Relaxed structures from a DFT study of these cases:
- a single Mo adatom on bare RuAl(110)
- a 2-atom Mo cluster on bare RuAl(110)
- a 3-atom Mo cluster on bare RuAl(110)
- a 4-atom Mo cluster on bare RuAl(110)
- a 5-atom Mo cluster on bare RuAl(110)
- a 6-atom Mo cluster on bare RuAl(110)

They can include metastable forms and reference structures, such as a clean host or a free molecule. Learned potentials proposed many of the starting structures, and made any amorphous part.

A clean slab (32 Al and 32 Ru atoms), relaxed in r2SCAN+rVV10 with the first 32 atoms held:
64
Lattice="11.9071 0 0 -5.9535 8.4196 0 0 0 24.8" pbc="T T F"
Al 1.488 0 2
Al 4.465 0 2
Al 7.442 0 2
Al 10.419 0 2
Ru 0 2.105 2
Ru 2.977 2.105 2
Ru 5.954 2.105 2
Ru 8.93 2.105 2
Al -1.488 4.21 2
Al 1.488 4.21 2
Al 4.465 4.21 2
Al 7.442 4.21 2
Ru -2.977 6.315 2
Ru 0 6.315 2
Ru 2.977 6.315 2
Ru 5.954 6.315 2
Ru 0 0 4.105
Ru 2.977 0 4.105
Ru 5.954 0 4.105
Ru 8.93 0 4.105
Al -1.488 2.105 4.105
Al 1.488 2.105 4.105
Al 4.465 2.105 4.105
Al 7.442 2.105 4.105
Ru -2.977 4.21 4.105
Ru 0 4.21 4.105
Ru 2.977 4.21 4.105
Ru 5.953 4.21 4.105
Al -4.465 6.315 4.105
Al -1.488 6.315 4.105
Al 1.488 6.315 4.105
Al 4.465 6.315 4.105
Al 1.488 0 6.191
Al 4.465 0 6.191
Al 7.442 0 6.191
Al 10.419 0 6.191
Ru 0 2.105 6.194
Ru 2.977 2.105 6.194
Ru 5.954 2.105 6.194
Ru 8.93 2.105 6.194
Al -1.488 4.21 6.191
Al 1.488 4.21 6.191
Al 4.465 4.21 6.191
Al 7.442 4.21 6.191
Ru -2.977 6.315 6.194
Ru 0 6.315 6.194
Ru 2.977 6.315 6.194
Ru 5.954 6.315 6.194
Ru 0 0 8.295
Ru 2.977 0 8.295
Ru 5.954 0 8.295
Ru 8.93 0 8.295
Al -1.488 2.105 8.282
Al 1.488 2.105 8.282
Al 4.465 2.105 8.282
Al 7.442 2.105 8.282
Ru -2.977 4.21 8.295
Ru 0 4.21 8.295
Ru 2.977 4.21 8.295
Ru 5.953 4.21 8.295
Al -4.465 6.315 8.282
Al -1.488 6.315 8.282
Al 1.488 6.315 8.282
Al 4.465 6.315 8.282

A clean slab (32 Al and 32 Ru atoms), relaxed in PBEsol with the first 32 atoms held:
64
Lattice="11.9071 0 0 -5.9535 8.4196 0 0 0 24.8" pbc="T T F"
Al 1.488 0 2
Al 4.465 0 2
Al 7.442 0 2
Al 10.419 0 2
Ru 0 2.105 2
Ru 2.977 2.105 2
Ru 5.954 2.105 2
Ru 8.93 2.105 2
Al -1.488 4.21 2
Al 1.488 4.21 2
Al 4.465 4.21 2
Al 7.442 4.21 2
Ru -2.977 6.315 2
Ru 0 6.315 2
Ru 2.977 6.315 2
Ru 5.954 6.315 2
Ru 0 0 4.105
Ru 2.977 0 4.105
Ru 5.954 0 4.105
Ru 8.93 0 4.105
Al -1.488 2.105 4.105
Al 1.488 2.105 4.105
Al 4.465 2.105 4.105
Al 7.442 2.105 4.105
Ru -2.977 4.21 4.105
Ru 0 4.21 4.105
Ru 2.977 4.21 4.105
Ru 5.953 4.21 4.105
Al -4.465 6.315 4.105
Al -1.488 6.315 4.105
Al 1.488 6.315 4.105
Al 4.465 6.315 4.105
Al 1.488 0 6.186
Al 4.465 0 6.186
Al 7.442 0 6.186
Al 10.419 0 6.186
Ru 0 2.105 6.188
Ru 2.977 2.105 6.188
Ru 5.954 2.105 6.188
Ru 8.93 2.105 6.188
Al -1.488 4.21 6.186
Al 1.488 4.21 6.186
Al 4.465 4.21 6.186
Al 7.442 4.21 6.186
Ru -2.977 6.315 6.188
Ru 0 6.315 6.188
Ru 2.977 6.315 6.188
Ru 5.954 6.315 6.188
Ru 0 0 8.267
Ru 2.977 0 8.267
Ru 5.954 0 8.267
Ru 8.93 0 8.267
Al -1.488 2.105 8.296
Al 1.488 2.105 8.296
Al 4.465 2.105 8.296
Al 7.442 2.105 8.296
Ru -2.977 4.21 8.267
Ru 0 4.21 8.267
Ru 2.977 4.21 8.267
Ru 5.953 4.21 8.267
Al -4.465 6.315 8.296
Al -1.488 6.315 8.296
Al 1.488 6.315 8.296
Al 4.465 6.315 8.296

A slab (32 Al, 1 Mo and 32 Ru atoms), relaxed in PBEsol with the first 32 atoms held:
65
Lattice="11.9071 0 0 -5.9535 8.4196 0 0 0 24.8" pbc="T T F"
Al 1.488 0 2
Al 4.465 0 2
Al 7.442 0 2
Al 10.419 0 2
Ru 0 2.105 2
Ru 2.977 2.105 2
Ru 5.954 2.105 2
Ru 8.93 2.105 2
Al -1.488 4.21 2
Al 1.488 4.21 2
Al 4.465 4.21 2
Al 7.442 4.21 2
Ru -2.977 6.315 2
Ru 0 6.315 2
Ru 2.977 6.315 2
Ru 5.954 6.315 2
Ru 0 0 4.105
Ru 2.977 0 4.105
Ru 5.954 0 4.105
Ru 8.93 0 4.105
Al -1.488 2.105 4.105
Al 1.488 2.105 4.105
Al 4.465 2.105 4.105
Al 7.442 2.105 4.105
Ru -2.977 4.21 4.105
Ru 0 4.21 4.105
Ru 2.977 4.21 4.105
Ru 5.954 4.21 4.105
Al -4.465 6.315 4.105
Al -1.488 6.315 4.105
Al 1.488 6.315 4.105
Al 4.465 6.315 4.105
Al 1.432 4.21 6.118
Al 4.465 4.21 6.133
Al 7.498 4.21 6.118
Al 1.488 0 6.185
Al 7.442 0 6.185
Al 10.419 0.006 6.175
Ru -0.003 2.096 6.185
Ru 2.984 2.117 6.244
Ru 5.947 2.117 6.245
Ru 8.933 2.096 6.185
Al -1.488 4.21 6.213
Ru -2.974 6.323 6.185
Ru -0.003 6.324 6.185
Ru 2.984 6.303 6.245
Ru 5.947 6.303 6.244
Al -1.488 8.414 6.175
Ru 2.934 4.21 8.248
Ru 5.996 4.21 8.248
Ru -0.012 0.048 8.262
Ru 8.943 0.048 8.262
Al 1.488 2.067 8.328
Al 7.443 2.067 8.328
Al -1.488 2.165 8.314
Ru 0.06 4.21 8.275
Ru 8.871 4.21 8.275
Al -1.488 6.255 8.314
Al -4.464 6.352 8.328
Al 1.488 6.353 8.328
Ru -2.965 8.372 8.262
Ru -0.012 8.372 8.262
Al 4.465 1.997 8.376
Al 4.465 6.423 8.376
Mo 4.465 4.21 9.909

A slab (32 Al, 1 Mo and 32 Ru atoms, net moment 2.2 μB), relaxed in r2SCAN+rVV10 with the first 32 atoms held:
65
Lattice="11.9071 0 0 -5.9535 8.4196 0 0 0 24.8" pbc="T T F"
Al 1.488 0 2
Al 4.465 0 2
Al 7.442 0 2
Al 10.419 0 2
Ru 0 2.105 2
Ru 2.977 2.105 2
Ru 5.954 2.105 2
Ru 8.93 2.105 2
Al -1.488 4.21 2
Al 1.488 4.21 2
Al 4.465 4.21 2
Al 7.442 4.21 2
Ru -2.977 6.315 2
Ru 0 6.315 2
Ru 2.977 6.315 2
Ru 5.954 6.315 2
Ru 0 0 4.105
Ru 2.977 0 4.105
Ru 5.954 0 4.105
Ru 8.93 0 4.105
Al -1.488 2.105 4.105
Al 1.488 2.105 4.105
Al 4.465 2.105 4.105
Al 7.442 2.105 4.105
Ru -2.977 4.21 4.105
Ru 0 4.21 4.105
Ru 2.977 4.21 4.105
Ru 5.954 4.21 4.105
Al -4.465 6.315 4.105
Al -1.488 6.315 4.105
Al 1.488 6.315 4.105
Al 4.465 6.315 4.105
Al 1.428 4.21 6.119
Al 4.465 4.21 6.13
Al 7.503 4.21 6.12
Al 1.488 0 6.193
Al 7.442 0 6.193
Al 10.419 0.01 6.183
Ru -0.001 2.096 6.187
Ru 2.986 2.115 6.246
Ru 5.945 2.115 6.246
Ru 8.931 2.096 6.187
Al -1.488 4.21 6.22
Ru -2.976 6.323 6.187
Ru -0.001 6.323 6.188
Ru 2.986 6.305 6.246
Ru 5.945 6.305 6.246
Al -1.488 8.41 6.183
Ru -0.013 0.049 8.293
Ru 8.943 0.049 8.293
Al 1.486 2.066 8.309
Al 7.444 2.066 8.309
Al -1.488 2.168 8.292
Ru 0.06 4.21 8.303
Ru 2.936 4.21 8.263
Ru 5.994 4.21 8.263
Ru 8.87 4.21 8.303
Al -1.488 6.252 8.293
Al -4.463 6.353 8.309
Al 1.486 6.353 8.309
Ru -2.964 8.371 8.293
Ru -0.013 8.371 8.293
Al 4.465 1.999 8.359
Al 4.465 6.42 8.36
Mo 4.465 4.21 9.922

A clean slab (32 Al and 32 Ru atoms), relaxed in RPBE with the first 32 atoms held:
64
Lattice="11.9071 0 0 -5.9535 8.4196 0 0 0 24.8" pbc="T T F"
Al 1.488 0 2
Al 4.465 0 2
Al 7.442 0 2
Al 10.419 0 2
Ru 0 2.105 2
Ru 2.977 2.105 2
Ru 5.954 2.105 2
Ru 8.93 2.105 2
Al -1.488 4.21 2
Al 1.488 4.21 2
Al 4.465 4.21 2
Al 7.442 4.21 2
Ru -2.977 6.315 2
Ru 0 6.315 2
Ru 2.977 6.315 2
Ru 5.954 6.315 2
Ru 0 0 4.105
Ru 2.977 0 4.105
Ru 5.954 0 4.105
Ru 8.93 0 4.105
Al -1.488 2.105 4.105
Al 1.488 2.105 4.105
Al 4.465 2.105 4.105
Al 7.442 2.105 4.105
Ru -2.977 4.21 4.105
Ru 0 4.21 4.105
Ru 2.977 4.21 4.105
Ru 5.953 4.21 4.105
Al -4.465 6.315 4.105
Al -1.488 6.315 4.105
Al 1.488 6.315 4.105
Al 4.465 6.315 4.105
Al 1.488 0 6.244
Al 4.465 0 6.244
Al 7.442 0 6.244
Al 10.419 0 6.244
Ru 0 2.105 6.241
Ru 2.977 2.105 6.241
Ru 5.954 2.105 6.241
Ru 8.93 2.105 6.241
Al -1.488 4.21 6.244
Al 1.488 4.21 6.244
Al 4.465 4.21 6.244
Al 7.442 4.21 6.244
Ru -2.977 6.315 6.241
Ru 0 6.315 6.241
Ru 2.977 6.315 6.241
Ru 5.954 6.315 6.241
Ru 0 0 8.39
Ru 2.977 0 8.39
Ru 5.954 0 8.39
Ru 8.93 0 8.39
Al -1.488 2.105 8.396
Al 1.488 2.105 8.396
Al 4.465 2.105 8.396
Al 7.442 2.105 8.396
Ru -2.977 4.21 8.39
Ru 0 4.21 8.39
Ru 2.977 4.21 8.39
Ru 5.953 4.21 8.39
Al -4.465 6.315 8.396
Al -1.488 6.315 8.396
Al 1.488 6.315 8.396
Al 4.465 6.315 8.396

A slab (32 Al, 1 Mo and 32 Ru atoms), relaxed in RPBE with the first 32 atoms held:
65
Lattice="11.9071 0 0 -5.9535 8.4196 0 0 0 24.8" pbc="T T F"
Al 1.488 0 2
Al 4.465 0 2
Al 7.442 0 2
Al 10.419 0 2
Ru 0 2.105 2
Ru 2.977 2.105 2
Ru 5.954 2.105 2
Ru 8.93 2.105 2
Al -1.488 4.21 2
Al 1.488 4.21 2
Al 4.465 4.21 2
Al 7.442 4.21 2
Ru -2.977 6.315 2
Ru 0 6.315 2
Ru 2.977 6.315 2
Ru 5.954 6.315 2
Ru 0 0 4.105
Ru 2.977 0 4.105
Ru 5.954 0 4.105
Ru 8.93 0 4.105
Al -1.488 2.105 4.105
Al 1.488 2.105 4.105
Al 4.465 2.105 4.105
Al 7.442 2.105 4.105
Ru -2.977 4.21 4.105
Ru 0 4.21 4.105
Ru 2.977 4.21 4.105
Ru 5.954 4.21 4.105
Al -4.465 6.315 4.105
Al -1.488 6.315 4.105
Al 1.488 6.315 4.105
Al 4.465 6.315 4.105
Al 1.488 0 6.243
Al 7.442 0 6.243
Al 10.419 0.006 6.234
Ru -0.001 2.097 6.236
Ru 8.932 2.097 6.236
Al 1.438 4.21 6.175
Al 4.465 4.21 6.196
Al 7.492 4.21 6.175
Ru -2.975 6.323 6.236
Ru -0.001 6.323 6.236
Al -1.488 8.414 6.234
Ru 2.985 2.116 6.294
Ru 5.945 2.116 6.294
Al -1.488 4.21 6.269
Ru 2.985 6.304 6.294
Ru 5.945 6.304 6.294
Ru -0.012 0.044 8.382
Ru 8.943 0.044 8.382
Al 1.489 2.07 8.428
Al 7.442 2.07 8.428
Al -1.488 2.16 8.41
Ru 0.052 4.21 8.393
Ru 2.933 4.21 8.384
Ru 5.998 4.21 8.384
Ru 8.878 4.21 8.393
Al -1.488 6.26 8.41
Al -4.465 6.351 8.428
Al 1.489 6.35 8.428
Ru -2.964 8.376 8.382
Ru -0.012 8.376 8.382
Al 4.465 2.013 8.483
Al 4.465 6.407 8.483
Mo 4.465 4.21 10.087

A slab (32 Al, 2 Mo and 32 Ru atoms), relaxed in PBEsol with the first 32 atoms held:
66
Lattice="11.9071 0 0 -5.9535 8.4196 0 0 0 24.8" pbc="T T F"
Al 1.488 0 2
Al 4.465 0 2
Al 7.442 0 2
Al 10.419 0 2
Ru 0 2.105 2
Ru 2.977 2.105 2
Ru 5.954 2.105 2
Ru 8.93 2.105 2
Al -1.488 4.21 2
Al 1.488 4.21 2
Al 4.465 4.21 2
Al 7.442 4.21 2
Ru -2.977 6.315 2
Ru 0 6.315 2
Ru 2.977 6.315 2
Ru 5.954 6.315 2
Ru 0 0 4.105
Ru 2.977 0 4.105
Ru 5.954 0 4.105
Ru 8.93 0 4.105
Al -1.488 2.105 4.105
Al 1.488 2.105 4.105
Al 4.465 2.105 4.105
Al 7.442 2.105 4.105
Ru -2.977 4.21 4.105
Ru 0 4.21 4.105
Ru 2.977 4.21 4.105
Ru 5.954 4.21 4.105
Al -4.465 6.315 4.105
Al -1.488 6.315 4.105
Al 1.488 6.315 4.105
Al 4.465 6.315 4.105
Al 1.519 0.018 6.165
Al 7.411 0.018 6.165
Al 10.418 0.006 6.172
Ru -0.013 2.099 6.222
Ru 2.99 2.111 6.222
Ru 5.941 2.111 6.222
Ru 8.943 2.099 6.222
Al -1.489 4.22 6.205
Al 1.458 4.192 6.165
Al 4.466 4.204 6.172
Al 7.473 4.192 6.164
Ru -2.978 6.315 6.192
Ru 0.002 6.315 6.192
Ru 2.928 6.315 6.179
Ru 6.002 6.315 6.179
Al -1.488 8.41 6.206
Al 4.465 6.315 7.998
Al 1.489 2.105 8.346
Al 7.442 2.105 8.347
Ru 0.028 4.236 8.278
Ru 8.901 4.237 8.278
Al -1.488 6.315 8.319
Ru -3.004 8.394 8.278
Ru 0.029 8.393 8.279
Ru 0.002 0.008 8.361
Ru 8.928 0.007 8.362
Al 4.467 2.043 8.355
Al -1.49 2.167 8.355
Ru 2.976 4.202 8.362
Ru 5.956 4.203 8.362
Al 1.512 6.313 8.353
Al 7.418 6.316 8.353
Mo 4.465 4.868 10.025
Mo 4.466 7.762 10.025

A slab (32 Al, 2 Mo and 32 Ru atoms, net moment 5.2 μB), relaxed in r2SCAN+rVV10 with the first 32 atoms held:
66
Lattice="11.9071 0 0 -5.9535 8.4196 0 0 0 24.8" pbc="T T F"
Al 1.488 0 2
Al 4.465 0 2
Al 7.442 0 2
Al 10.419 0 2
Ru 0 2.105 2
Ru 2.977 2.105 2
Ru 5.954 2.105 2
Ru 8.93 2.105 2
Al -1.488 4.21 2
Al 1.488 4.21 2
Al 4.465 4.21 2
Al 7.442 4.21 2
Ru -2.977 6.315 2
Ru 0 6.315 2
Ru 2.977 6.315 2
Ru 5.954 6.315 2
Ru 0 0 4.105
Ru 2.977 0 4.105
Ru 5.954 0 4.105
Ru 8.93 0 4.105
Al -1.488 2.105 4.105
Al 1.488 2.105 4.105
Al 4.465 2.105 4.105
Al 7.442 2.105 4.105
Ru -2.977 4.21 4.105
Ru 0 4.21 4.105
Ru 2.977 4.21 4.105
Ru 5.954 4.21 4.105
Al -4.465 6.315 4.105
Al -1.488 6.315 4.105
Al 1.488 6.315 4.105
Al 4.465 6.315 4.105
Al 1.534 0.012 6.152
Al 7.397 0.012 6.152
Ru -0.015 2.094 6.23
Ru 2.992 2.115 6.23
Ru 5.939 2.115 6.23
Ru 8.945 2.095 6.23
Al -1.488 4.219 6.217
Al 1.443 4.197 6.152
Al 4.465 4.213 6.163
Al 7.487 4.197 6.152
Ru -2.975 6.315 6.189
Ru -0.002 6.315 6.189
Ru 2.947 6.315 6.212
Ru 5.983 6.315 6.212
Al -1.488 8.41 6.217
Al 4.465 8.416 6.163
Al 4.465 6.315 8.104
Ru 0.016 0.027 8.345
Ru 8.915 0.027 8.345
Al 1.488 2.105 8.331
Al 7.442 2.105 8.331
Ru 0.029 4.241 8.308
Ru 2.961 4.183 8.345
Ru 5.97 4.183 8.344
Ru 8.902 4.24 8.308
Al -1.488 6.315 8.296
Al 1.5 6.315 8.32
Al 7.431 6.314 8.32
Ru -3.006 8.389 8.308
Ru 0.029 8.389 8.308
Al 4.465 2.024 8.362
Al -1.488 2.185 8.362
Mo 4.465 4.656 10.022
Mo 4.465 7.973 10.023

A slab (32 Al, 2 Mo and 32 Ru atoms), relaxed in RPBE with the first 32 atoms held:
66
Lattice="11.9071 0 0 -5.9535 8.4196 0 0 0 24.8" pbc="T T F"
Al 1.488 0 2
Al 4.465 0 2
Al 7.442 0 2
Al 10.419 0 2
Ru 0 2.105 2
Ru 2.977 2.105 2
Ru 5.954 2.105 2
Ru 8.93 2.105 2
Al -1.488 4.21 2
Al 1.488 4.21 2
Al 4.465 4.21 2
Al 7.442 4.21 2
Ru -2.977 6.315 2
Ru 0 6.315 2
Ru 2.977 6.315 2
Ru 5.954 6.315 2
Ru 0 0 4.105
Ru 2.977 0 4.105
Ru 5.954 0 4.105
Ru 8.93 0 4.105
Al -1.488 2.105 4.105
Al 1.488 2.105 4.105
Al 4.465 2.105 4.105
Al 7.442 2.105 4.105
Ru -2.977 4.21 4.105
Ru 0 4.21 4.105
Ru 2.977 4.21 4.105
Ru 5.954 4.21 4.105
Al -4.465 6.315 4.105
Al -1.488 6.315 4.105
Al 1.488 6.315 4.105
Al 4.465 6.315 4.105
Al 1.52 0.017 6.223
Al 7.41 0.017 6.223
Al 1.457 4.193 6.223
Al 4.465 4.211 6.236
Al 7.474 4.193 6.223
Ru -2.978 6.315 6.242
Ru 0.001 6.315 6.242
Ru 2.934 6.315 6.238
Ru 5.997 6.315 6.238
Al 4.465 8.419 6.236
Ru -0.012 2.093 6.27
Ru 2.989 2.117 6.27
Ru 5.942 2.117 6.27
Ru 8.942 2.093 6.27
Al -1.488 4.217 6.264
Al -1.488 8.413 6.264
Al 4.465 6.315 8.115
Al -1.488 2.147 8.448
Al 1.489 2.105 8.443
Al 4.465 2.063 8.448
Al 7.442 2.106 8.442
Ru 0.022 4.227 8.397
Ru 8.909 4.228 8.397
Al -1.488 6.315 8.415
Ru -2.998 8.402 8.396
Ru 0.022 8.403 8.397
Ru 0.008 0.003 8.498
Ru 8.923 0.004 8.498
Ru 2.97 4.207 8.498
Ru 5.961 4.207 8.498
Al 1.498 6.315 8.451
Al 7.432 6.314 8.451
Mo 4.465 4.88 10.204
Mo 4.466 7.752 10.203

A slab (32 Al, 3 Mo and 32 Ru atoms), relaxed in PBEsol with the first 32 atoms held:
67
Lattice="11.9071 0 0 -5.9535 8.4196 0 0 0 24.8" pbc="T T F"
Al 1.488 0 2
Al 4.465 0 2
Al 7.442 0 2
Al 10.419 0 2
Ru 0 2.105 2
Ru 2.977 2.105 2
Ru 5.954 2.105 2
Ru 8.93 2.105 2
Al -1.488 4.21 2
Al 1.488 4.21 2
Al 4.465 4.21 2
Al 7.442 4.21 2
Ru -2.977 6.315 2
Ru 0 6.315 2
Ru 2.977 6.315 2
Ru 5.954 6.315 2
Ru 0 0 4.105
Ru 2.977 0 4.105
Ru 5.954 0 4.105
Ru 8.93 0 4.105
Al -1.488 2.105 4.105
Al 1.488 2.105 4.105
Al 4.465 2.105 4.105
Al 7.442 2.105 4.105
Ru -2.977 4.21 4.105
Ru 0 4.21 4.105
Ru 2.977 4.21 4.105
Ru 5.954 4.21 4.105
Al -4.465 6.315 4.105
Al -1.488 6.315 4.105
Al 1.488 6.315 4.105
Al 4.465 6.315 4.105
Al 1.484 0.008 6.187
Al 4.49 0.015 6.161
Al 10.399 0.005 6.173
Ru 0.007 2.093 6.218
Ru 2.968 2.104 6.216
Ru 5.961 2.117 6.217
Ru 8.922 2.106 6.216
Al -1.464 4.196 6.161
Al 1.483 4.212 6.201
Al 4.446 4.204 6.173
Al 7.438 4.203 6.188
Ru -2.951 6.315 6.18
Ru -0.004 6.315 6.181
Ru 2.957 6.315 6.162
Ru 5.955 6.315 6.213
Al 1.483 8.417 6.201
Al -4.37 6.315 8.168
Al 4.413 6.315 8.214
Ru 3.009 0.021 8.319
Al 7.434 2.048 8.343
Al 4.471 2.119 8.325
Al 10.423 2.091 8.325
Al 1.479 2.163 8.344
Ru -2.943 4.191 8.32
Ru -0.027 4.234 8.268
Ru 2.985 4.225 8.275
Al -1.495 6.316 8.331
Al 1.479 6.314 8.306
Ru -0.025 8.395 8.268
Ru 2.984 8.404 8.276
Ru -0.001 0.022 8.395
Ru 5.954 4.188 8.396
Mo 7.506 4.517 10.175
Mo -4.402 8.113 10.174
Mo 6.045 6.315 10.33

A slab (32 Al, 3 Mo and 32 Ru atoms), relaxed in PBEsol with the first 32 atoms held:
67
Lattice="11.9071 0 0 -5.9535 8.4196 0 0 0 24.8" pbc="T T F"
Al 1.488 0 2
Al 4.465 0 2
Al 7.442 0 2
Al 10.419 0 2
Ru 0 2.105 2
Ru 2.977 2.105 2
Ru 5.954 2.105 2
Ru 8.93 2.105 2
Al -1.488 4.21 2
Al 1.488 4.21 2
Al 4.465 4.21 2
Al 7.442 4.21 2
Ru -2.977 6.315 2
Ru 0 6.315 2
Ru 2.977 6.315 2
Ru 5.954 6.315 2
Ru 0 0 4.105
Ru 2.977 0 4.105
Ru 5.954 0 4.105
Ru 8.93 0 4.105
Al -1.488 2.105 4.105
Al 1.488 2.105 4.105
Al 4.465 2.105 4.105
Al 7.442 2.105 4.105
Ru -2.977 4.21 4.105
Ru 0 4.21 4.105
Ru 2.977 4.21 4.105
Ru 5.954 4.21 4.105
Al -4.465 6.315 4.105
Al -1.488 6.315 4.105
Al 1.488 6.315 4.105
Al 4.465 6.315 4.105
Al 4.471 0.003 6.202
Ru -0.001 2.105 6.213
Ru 2.997 2.105 6.162
Ru 5.958 2.105 6.18
Ru 8.905 2.105 6.179
Al -1.484 4.217 6.188
Al 1.508 4.215 6.173
Al 4.471 4.207 6.201
Al 7.417 4.224 6.162
Ru -2.968 6.314 6.215
Ru -0.007 6.302 6.217
Ru 2.986 6.315 6.214
Ru 5.946 6.327 6.217
Al -4.446 8.415 6.173
Al 1.464 8.405 6.162
Al 4.469 8.413 6.188
Al 1.54 2.106 8.215
Al 10.322 2.105 8.168
Ru 2.968 0.015 8.276
Ru 5.982 0.023 8.269
Al 4.476 2.103 8.306
Al 7.447 2.106 8.331
Ru 2.971 4.195 8.275
Ru 5.979 4.187 8.269
Ru 8.897 4.229 8.32
Al -4.47 6.328 8.325
Al 1.486 6.299 8.325
Al 4.473 6.26 8.342
Al -1.479 6.372 8.343
Ru 2.943 8.401 8.321
Ru 0.001 4.232 8.396
Ru 5.955 8.397 8.396
Mo 10.355 0.309 10.176
Mo -1.553 3.905 10.175
Mo -0.093 2.104 10.33

A slab (32 Al, 3 Mo and 32 Ru atoms), relaxed in PBEsol with the first 32 atoms held:
67
Lattice="11.9071 0 0 -5.9535 8.4196 0 0 0 24.8" pbc="T T F"
Al 1.488 0 2
Al 4.465 0 2
Al 7.442 0 2
Al 10.419 0 2
Ru 0 2.105 2
Ru 2.977 2.105 2
Ru 5.954 2.105 2
Ru 8.93 2.105 2
Al -1.488 4.21 2
Al 1.488 4.21 2
Al 4.465 4.21 2
Al 7.442 4.21 2
Ru -2.977 6.315 2
Ru 0 6.315 2
Ru 2.977 6.315 2
Ru 5.954 6.315 2
Ru 0 0 4.105
Ru 2.977 0 4.105
Ru 5.954 0 4.105
Ru 8.93 0 4.105
Al -1.488 2.105 4.105
Al 1.488 2.105 4.105
Al 4.465 2.105 4.105
Al 7.442 2.105 4.105
Ru -2.977 4.21 4.105
Ru 0 4.21 4.105
Ru 2.977 4.21 4.105
Ru 5.954 4.21 4.105
Al -4.465 6.315 4.105
Al -1.488 6.315 4.105
Al 1.488 6.315 4.105
Al 4.465 6.315 4.105
Al 1.442 0 6.127
Al 4.512 0 6.127
Al 7.458 0 6.175
Al 10.403 0 6.174
Ru 0 2.117 6.212
Ru 2.977 2.077 6.247
Ru 5.953 2.117 6.211
Ru 8.931 2.107 6.181
Al -1.496 4.21 6.178
Al 1.495 4.209 6.178
Al 4.459 4.209 6.179
Al 7.449 4.21 6.179
Ru -2.977 6.344 6.247
Ru 0 6.302 6.212
Ru 2.977 6.313 6.181
Ru 5.954 6.303 6.211
Ru 2.977 0.002 8.235
Ru 5.97 0 8.273
Ru 8.931 0 8.265
Ru 11.89 0 8.273
Al 7.444 2.086 8.321
Al 10.417 2.086 8.321
Al 1.472 2.177 8.345
Al 4.481 2.178 8.344
Ru 0 4.21 8.258
Ru 5.954 4.21 8.259
Ru 8.931 4.16 8.255
Ru 2.976 4.26 8.253
Al -1.473 6.243 8.344
Al 7.427 6.242 8.344
Al 1.49 6.334 8.321
Al 4.463 6.333 8.321
Mo -4.382 8.419 10.177
Mo -1.571 8.418 10.178
Mo 2.977 0.003 11.869

A slab (32 Al, 3 Mo and 32 Ru atoms, net moment 4.1 μB), relaxed in r2SCAN+rVV10 with the first 32 atoms held:
67
Lattice="11.9071 0 0 -5.9535 8.4196 0 0 0 24.8" pbc="T T F"
Al 1.488 0 2
Al 4.465 0 2
Al 7.442 0 2
Al 10.419 0 2
Ru 0 2.105 2
Ru 2.977 2.105 2
Ru 5.954 2.105 2
Ru 8.93 2.105 2
Al -1.488 4.21 2
Al 1.488 4.21 2
Al 4.465 4.21 2
Al 7.442 4.21 2
Ru -2.977 6.315 2
Ru 0 6.315 2
Ru 2.977 6.315 2
Ru 5.954 6.315 2
Ru 0 0 4.105
Ru 2.977 0 4.105
Ru 5.954 0 4.105
Ru 8.93 0 4.105
Al -1.488 2.105 4.105
Al 1.488 2.105 4.105
Al 4.465 2.105 4.105
Al 7.442 2.105 4.105
Ru -2.977 4.21 4.105
Ru 0 4.21 4.105
Ru 2.977 4.21 4.105
Ru 5.954 4.21 4.105
Al -4.465 6.315 4.105
Al -1.488 6.315 4.105
Al 1.488 6.315 4.105
Al 4.465 6.315 4.105
Al 4.471 0.004 6.213
Ru -0.003 2.105 6.204
Ru 2.996 2.105 6.165
Ru 5.958 2.105 6.186
Ru 8.906 2.105 6.186
Al -1.483 4.219 6.193
Al 1.508 4.217 6.184
Al 4.471 4.207 6.214
Al 7.414 4.224 6.168
Ru -2.966 6.314 6.216
Ru -0.007 6.304 6.217
Ru 2.987 6.315 6.216
Ru 5.947 6.326 6.216
Al -4.445 8.412 6.184
Al 1.46 8.405 6.168
Al 4.471 8.411 6.194
Al 1.535 2.105 8.184
Al 10.34 2.105 8.153
Ru 2.969 0.018 8.305
Ru 5.981 0.025 8.298
Al 4.474 2.106 8.292
Al 7.458 2.105 8.312
Ru 2.969 4.192 8.305
Ru 5.982 4.185 8.298
Ru 8.899 4.238 8.335
Al -4.475 6.338 8.299
Al 1.479 6.292 8.299
Al 4.476 6.263 8.328
Al -1.478 6.366 8.328
Ru 2.946 8.392 8.335
Ru -0.013 4.22 8.425
Ru 5.94 8.409 8.425
Mo 10.324 0.389 10.221
Mo -1.583 3.822 10.221
Mo -0.016 2.105 10.346

A slab (32 Al, 3 Mo and 32 Ru atoms), relaxed in RPBE with the first 32 atoms held:
67
Lattice="11.9071 0 0 -5.9535 8.4196 0 0 0 24.8" pbc="T T F"
Al 1.488 0 2
Al 4.465 0 2
Al 7.442 0 2
Al 10.419 0 2
Ru 0 2.105 2
Ru 2.977 2.105 2
Ru 5.954 2.105 2
Ru 8.93 2.105 2
Al -1.488 4.21 2
Al 1.488 4.21 2
Al 4.465 4.21 2
Al 7.442 4.21 2
Ru -2.977 6.315 2
Ru 0 6.315 2
Ru 2.977 6.315 2
Ru 5.954 6.315 2
Ru 0 0 4.105
Ru 2.977 0 4.105
Ru 5.954 0 4.105
Ru 8.93 0 4.105
Al -1.488 2.105 4.105
Al 1.488 2.105 4.105
Al 4.465 2.105 4.105
Al 7.442 2.105 4.105
Ru -2.977 4.21 4.105
Ru 0 4.21 4.105
Ru 2.977 4.21 4.105
Ru 5.954 4.21 4.105
Al -4.465 6.315 4.105
Al -1.488 6.315 4.105
Al 1.488 6.315 4.105
Al 4.465 6.315 4.105
Ru 2.993 2.105 6.215
Ru 5.958 2.105 6.231
Ru 8.912 2.105 6.241
Al -1.485 4.214 6.25
Al 1.507 4.215 6.23
Al 7.418 4.223 6.22
Al -4.446 8.414 6.23
Al 1.465 8.407 6.22
Al 4.469 8.416 6.25
Al 4.47 0.002 6.26
Ru -0.002 2.105 6.267
Al 4.47 4.208 6.26
Ru -2.968 6.311 6.264
Ru -0.008 6.3 6.267
Ru 2.986 6.319 6.264
Ru 5.945 6.33 6.267
Al 1.53 2.105 8.312
Al 10.34 2.105 8.291
Ru 2.968 0.015 8.394
Ru 5.976 0.022 8.388
Al 4.473 2.104 8.404
Al 7.444 2.105 8.432
Ru 2.969 4.196 8.394
Ru 5.975 4.188 8.388
Ru 8.901 4.224 8.448
Al -4.468 6.325 8.418
Al 1.486 6.304 8.418
Al 4.471 6.264 8.437
Al -1.482 6.367 8.438
Ru 2.947 8.406 8.448
Ru 0.001 4.236 8.534
Ru 5.955 8.393 8.534
Mo 10.351 0.302 10.361
Mo -1.557 3.911 10.36
Mo -0.069 2.104 10.514
